Relaxed point defects in TcCoAl4 (F222)

Each is one defect in a periodic cell, named by the atoms that it adds and removes. Nearby atoms may have rearranged, and its site needn't be the most stable one. Unless it was free, the lattice is the bulk crystal's, which may come from another functional.

One interstitial H atom (Al12Co3HTc3, net moment 1 μB), relaxed in r2SCAN with the lattice free:
19
Lattice="3.8649 -0.0179 -4.273 -3.934 7.0282 -0.0344 15.829 -14.0047 0.2794" pbc="T T T"
H 11.02 -5.966 -3.048
Al 4.466 -1.142 -2.163
Al 3.366 1.26 -2.174
Al 8.457 -3.415 -2.051
Al 7.211 -1.083 -2.079
Co 1.89 3.527 -2.144
Co 13.726 -8.16 -1.991
Co 9.791 -5.799 -2.023
Al 16.538 -12.815 -1.913
Al 15.154 -10.463 -1.93
Al 2.467 -0.078 -0.111
Tc 3.864 -2.337 0.017
Al 1.248 2.358 -0.001
Al 9.183 -7.044 0.069
Tc 7.831 -4.7 0.114
Al 6.49 -2.35 0.091
Al 14.374 -11.703 0.222
Al 13.139 -9.364 0.197
Tc 11.799 -7.006 0.154
